Relaxed surfaces of CaPd2Si2 (I4/mmm)

Miller indices refer to the conventional cell with roughly a = 4.2 Å, c = 9.8 Å. A slab's termination, or an adsorbate's site, needn't be the most stable one. Unless it was free, the lattice is the bulk crystal's, which may come from another functional.

A (103) slab (6 Ca, 12 Pd and 12 Si atoms), relaxed in r2SCAN:
30
Lattice="4.1889 0 0 -2.0945 7.9966 0 0 0 29.2705" pbc="T T F"
Pd 2.095 1.546 7.793
Si 0 7.16 7.903
Ca 2.095 4.763 8.142
Si 0 2.418 8.446
Pd 2.095 7.906 8.778
Pd 0 6.249 10.118
Si 0 3.798 10.384
Ca 2.095 1.445 10.77
Si 2.095 7.041 11.085
Pd 2.095 4.588 11.382
Pd 0 2.95 12.712
Si 0 0.499 12.969
Ca 0 6.123 13.35
Si 2.094 3.737 13.699
Pd 2.095 1.303 13.988
Pd 2.094 7.643 15.282
Si 2.095 5.209 15.571
Ca 0 2.823 15.921
Si 2.094 0.451 16.302
Pd 0 5.996 16.559
Pd 2.094 4.358 17.888
Si 2.094 1.905 18.186
Ca 2.094 7.501 18.501
Si 0 5.148 18.886
Pd 0 2.698 19.152
Pd 2.094 1.04 20.493
Si 0 6.528 20.824
Ca 2.094 4.183 21.128
Si 0 1.787 21.368
Pd 2.094 7.4 21.478

A (112) slab (6 Ca, 12 Pd and 12 Si atoms), relaxed in r2SCAN:
30
Lattice="5.7653 0 0 0 5.924 0 0 0 28.9543" pbc="T T F"
Si 3.282 0 7.624
Ca 4.329 2.962 8.07
Pd 1.473 1.41 8.254
Pd 1.473 4.514 8.254
Si 5.326 0 8.708
Si 1.725 2.962 10.024
Ca 2.741 0 10.7
Pd 5.623 1.496 10.675
Pd 5.623 4.428 10.675
Si 3.753 2.962 11.289
Si 0.183 0 12.599
Pd 4.095 1.474 13.198
Ca 1.214 2.962 13.201
Pd 4.095 4.45 13.198
Si 2.235 0 13.83
Si 4.409 2.962 15.124
Ca 5.429 0 15.753
Pd 2.549 1.488 15.756
Pd 2.549 4.436 15.756
Si 0.695 2.962 16.355
Si 2.891 0 17.666
Pd 1.02 1.466 18.279
Ca 3.903 2.962 18.255
Pd 1.02 4.458 18.279
Si 4.918 0 18.93
Si 1.318 2.962 20.246
Pd 5.17 1.552 20.701
Pd 5.17 4.372 20.701
Ca 2.315 0 20.884
Si 3.361 2.962 21.33

A (101) slab (8 Ca, 16 Pd and 16 Si atoms), relaxed in r2SCAN:
40
Lattice="5.7653 0 0 -2.7217 7.8054 0 0 0 30.4493" pbc="T T F"
Ca -2.577 7.752 7.711
Pd 3.039 1.067 8.714
Pd -1.269 4.992 8.746
Si 0.53 6.513 8.84
Si 4.823 2.647 8.883
Si 1.07 1.877 9.886
Si 2.526 5.719 9.891
Pd 2.913 3.359 10.393
Pd -1.359 7.282 10.399
Ca 4.271 0.58 11.379
Ca 0.034 4.49 11.363
Pd 1.394 1.71 12.319
Pd 2.908 5.611 12.314
Si 3.233 3.24 12.826
Si -1.005 7.136 12.834
Si -0.478 2.438 13.769
Si 1.038 6.337 13.775
Pd 5.621 0.056 14.236
Pd 1.38 3.959 14.244
Ca 2.724 1.187 15.225
Ca -1.524 5.089 15.224
Pd -0.18 2.317 16.205
Pd 1.344 6.22 16.214
Si 1.678 3.838 16.68
Si -2.56 7.745 16.674
Si 3.732 3.036 17.624
Si -0.517 6.946 17.616
Pd 4.057 0.665 18.135
Pd -0.194 4.567 18.13
Ca 1.166 1.786 19.086
Ca 2.694 5.696 19.07
Pd 4.053 2.917 20.056
Pd -0.163 6.799 20.05
Si 4.439 0.558 20.558
Si 0.13 4.399 20.564
Si 2.143 3.629 21.566
Si -2.051 7.569 21.609
Pd 2.469 1.284 21.703
Pd 3.926 5.209 21.736
Ca 1.055 6.329 22.738

A (102) slab (14 Ca, 28 Pd and 28 Si atoms), relaxed in r2SCAN:
70
Lattice="8.3778 0 0 0 12.9633 0 0 0 26.2081" pbc="T T F"
Ca 0 0.143 7.755
Pd 4.189 9.802 7.767
Pd 8.376 9.842 7.773
Si 2.108 10.814 8.253
Si 6.268 10.816 8.251
Si 4.189 7.522 8.373
Si 8.377 7.53 8.375
Ca 2.097 5.145 9.113
Ca 6.281 5.143 9.107
Pd 2.089 8.409 9.071
Pd 6.288 8.409 9.078
Pd 2.097 1.892 9.389
Pd 6.282 1.89 9.389
Si 0 2.895 9.809
Si 4.19 2.909 9.875
Si 2.131 12.501 9.906
Si 6.247 12.499 9.908
Pd 0.001 0.497 10.735
Pd 4.188 0.535 10.74
Pd -0.001 7.012 10.711
Pd 4.191 7.025 10.704
Ca 4.191 10.291 10.698
Ca 8.375 10.281 10.716
Si 0.002 4.649 11.445
Si 4.188 4.675 11.469
Si 2.094 7.976 11.503
Si 6.285 7.975 11.512
Ca 2.086 2.439 12.314
Ca 6.292 2.441 12.317
Pd 2.088 5.639 12.268
Pd 6.291 5.636 12.264
Pd 2.094 12.17 12.347
Pd 6.284 12.169 12.342
Si 2.099 9.788 13.024
Si 6.279 9.794 13.035
Si 4.194 0.176 13.173
Si 8.373 0.182 13.184
Pd 0.006 4.331 13.94
Pd 4.182 4.334 13.944
Ca 0.008 7.531 13.894
Ca 4.18 7.529 13.891
Pd 0.001 10.763 13.861
Pd 4.189 10.764 13.866
Si 0 1.994 14.705
Si 4.188 1.995 14.696
Si 6.284 5.295 14.739
Si 2.092 5.321 14.763
Pd 6.282 2.945 15.505
Pd 2.095 2.958 15.498
Pd 6.284 9.435 15.468
Pd 2.093 9.473 15.473
Ca 6.281 12.642 15.51
Ca 2.097 12.652 15.492
Si 6.282 7.061 16.333
Si 4.225 10.434 16.3
Si 8.341 10.433 16.302
Si 2.094 7.075 16.399
Pd 4.19 8.08 16.819
Pd 8.375 8.078 16.82
Pd 0.006 1.561 17.137
Pd 4.184 1.561 17.13
Ca 4.191 4.827 17.101
Ca 8.375 4.825 17.095
Si 2.095 2.44 17.833
Si 6.284 2.447 17.835
Si 4.205 12.117 17.957
Si 8.364 12.119 17.955
Pd 2.097 0.128 18.435
Pd 6.283 0.168 18.441
Ca 2.095 9.826 18.453

A (104) slab (10 Ca, 20 Pd and 20 Si atoms), relaxed in r2SCAN with the first 15 atoms held:
50
Lattice="4.1889 0 0 0 19.4579 0 0 0 25.739" pbc="T T F"
Pd 0 8.09 11.805
Si 0 10.543 11.84
Ca 2.094 12.955 11.805
Si 0 15.366 11.769
Pd 0 17.819 11.805
Si 2.094 3.833 12.834
Ca 0 1.422 12.869
Pd 2.094 6.287 12.869
Pd 2.094 16.016 12.869
Si 2.094 18.469 12.905
Pd 0 4.483 13.934
Ca 2.094 9.348 13.934
Si 0 11.759 13.899
Pd 0 14.212 13.934
Si 0 6.936 13.97
Si 0 3.184 7.66
Ca 2.094 0.866 7.756
Pd 0 5.565 7.834
Pd 2.094 3.826 8.633
Si 2.094 6.348 8.591
Ca 0 8.686 8.62
Si 2.094 11.097 8.72
Pd 2.094 13.466 8.885
Si 0 18.98 9.588
Pd 0 1.996 9.742
Pd 0 11.71 9.671
Si 0 14.235 9.672
Ca 2.094 16.607 9.692
Pd 2.094 0.136 10.745
Si 2.094 7.436 10.695
Si 2.094 2.603 10.805
Ca 0 5.077 10.762
Pd 2.094 9.891 10.786
Si 2.094 0.2 14.965
Pd 2.094 2.637 15.013
Pd 2.094 12.412 14.96
Ca 0 17.22 14.967
Si 2.094 14.869 15.056
Si 0 3.26 15.985
Pd 0 0.836 16.053
Ca 2.094 5.68 16.064
Si 0 8.052 16.065
Pd 0 10.577 16.065
Pd 2.094 8.818 16.85
Si 2.094 11.19 17.011
Ca 0 13.612 17.117
Pd 2.094 18.482 17.119
Si 2.094 15.953 17.168
Pd 0 16.723 17.935
Si 0 19.055 18.049
